Relaxed structures from a DFT study of these cases:
- solid Ti(hmds)(C5H5)Cl2; molecular crystal, 2 formula units per primitive cell
- gaseous Ti(hmds)(C5H5)Cl2; 2 formula units per primitive cell

They can include metastable forms, forms that only their symmetry keeps from distorting, and reference structures, such as a clean host or a free molecule. Many lattices were held, and may come from another functional.

The crystal (TiSi2C11H23NCl2), relaxed in rev-vdW-DF2 with the lattice free:
{"group": "P-1", "cell": {"a": 6.726, "b": 8.786, "c": 14.09, "alpha": 84.24, "beta": 86.83, "gamma": 80.48}, "sites": [["C", "2i", 0.1363, 0.1886, 0.9749], ["C", "2i", 0.1365, 0.4327, 0.1926], ["C", "2i", 0.2273, 0.1886, 0.4972], ["C", "2i", 0.2324, 0.6078, 0.6688], ["C", "2i", 0.243, 0.0354, 0.5402], ["C", "2i", 0.2726, 0.5657, 0.8806], ["C", "2i", 0.3599, 0.2656, 0.5437], ["C", "2i", 0.3856, 0.0165, 0.6131], ["C", "2i", 0.3959, 0.9688, 0.8477], ["C", "2i", 0.434, 0.7575, 0.1078], ["C", "2i", 0.4608, 0.158, 0.6143], ["Cl", "2i", 0.0585, 0.9836, 0.2734], ["Cl", "2i", 0.1361, 0.6186, 0.3985], ["H", "2i", 0.0059, 0.1345, 0.9604], ["H", "2i", 0.0784, 0.3083, 0.9909], ["H", "2i", 0.1274, 0.2412, 0.4406], ["H", "2i", 0.1595, 0.9467, 0.5225], ["H", "2i", 0.1622, 0.3061, 0.1885], ["H", "2i", 0.1638, 0.5855, 0.6036], ["H", "2i", 0.1824, 0.4878, 0.1229], ["H", "2i", 0.1954, 0.7333, 0.6766], ["H", "2i", 0.2046, 0.6876, 0.887], ["H", "2i", 0.2062, 0.1261, 0.0398], ["H", "2i", 0.2344, 0.4589, 0.2467], ["H", "2i", 0.2516, 0.5018, 0.9507], ["H", "2i", 0.2765, 0.9146, 0.8214], ["H", "2i", 0.3258, 0.861, 0.0841], ["H", "2i", 0.367, 0.7047, 0.1737], ["H", "2i", 0.3788, 0.3863, 0.5282], ["H", "2i", 0.3979, 0.5779, 0.6593], ["H", "2i", 0.426, 0.8195, 0.3391], ["H", "2i", 0.4298, 0.9107, 0.6591], ["H", "2i", 0.4352, 0.5626, 0.865], ["H", "2i", 0.4376, 0.9076, 0.9178], ["H", "2i", 0.446, 0.6753, 0.0531], ["H", "2i", 0.4688, 0.0496, 0.2001], ["N", "2i", 0.193, 0.2962, 0.7724], ["Si", "2i", 0.1398, 0.5015, 0.7807], ["Si", "2i", 0.3196, 0.1789, 0.8691], ["Ti", "2i", 0.1208, 0.2063, 0.6651]]}

A free molecule (11 C, 2 Cl, 23 H, 1 N, 2 Si and 1 Ti atoms), relaxed in rev-vdW-DF2:
40
pbc="F F F"
H 1.691 2.955 0.009
H 0.085 3.353 -0.646
H 1.5 3.323 -1.725
H -1.013 1.424 -2.95
H -0.644 -0.308 -2.81
H 0.479 0.773 -3.661
H 3.216 0.344 -0.798
H 2.888 0.958 -2.435
H 2.469 -0.712 -2.035
H -1.99 2.608 -1.143
H -3.462 2.106 -0.294
H -2.785 1.066 -1.563
H -2.436 -1.203 1.926
H -2.883 -1.248 0.194
H -3.762 -0.188 1.313
H -0.952 1.663 2.946
H -2.468 2.417 2.384
H -0.905 2.965 1.732
H 3.094 -2.305 -0.399
H 2.888 -3.276 2.099
H 0.609 -2.213 -1.471
H 0.289 -3.777 2.589
H -1.124 -3.08 0.402
Cl 2.867 -0.011 1.827
Cl -0.103 -0.944 3.301
N 0.007 0.254 0.2
C 1.026 2.828 -0.861
C -0.201 0.702 -2.796
C 2.5 0.31 -1.629
C -2.519 1.737 -0.733
C -2.764 -0.594 1.074
C -1.466 2.079 2.069
C 2.174 -2.633 0.078
C 2.068 -3.161 1.395
C 0.872 -2.577 -0.482
C 0.706 -3.417 1.652
C -0.041 -3.041 0.501
Si 0.794 0.996 -1.217
Si -1.618 0.842 0.665
Ti 0.915 -1.015 1.29

A free molecule (11 C, 2 Cl, 23 H, 1 N, 2 Si and 1 Ti atoms), relaxed in rev-vdW-DF2:
40
pbc="F F F"
H 2.934 0.671 -1.849
H 3.239 1.275 -0.204
H 2.93 2.42 -1.529
H 0.609 2.745 1.279
H -0.924 2.73 0.378
H 0.419 3.749 -0.176
H 0.494 1.17 -3.351
H 0.373 2.85 -2.767
H -1.02 1.756 -2.642
H 2.526 1.333 1.792
H 2.482 0.128 3.092
H 1.079 1.176 2.82
H -0.374 -2.616 2.079
H -0.796 -1.027 2.783
H 0.636 -1.898 3.355
H 2.212 -2.72 0.075
H 3.095 -2.315 1.572
H 3.318 -1.323 0.108
H -3.65 -0.681 -2.649
H -3.737 -2.863 -1.074
H -2.691 1.37 -1.181
H -2.836 -2.164 1.366
H -2.204 0.462 1.308
Cl -0.774 -1.291 -3.189
Cl -0.582 -3.369 -0.483
N 0.307 -0.193 -0.21
C 2.645 1.439 -1.113
C 0.173 2.772 0.272
C 0.074 1.807 -2.561
C 1.876 0.615 2.308
C 0.036 -1.672 2.457
C 2.578 -1.889 0.696
C -3.394 -0.72 -1.594
C -3.446 -1.861 -0.768
C -2.871 0.358 -0.825
C -2.957 -1.494 0.519
C -2.622 -0.118 0.489
Si 0.778 1.395 -0.866
Si 1.169 -0.779 1.244
Ti -1.105 -1.226 -0.961
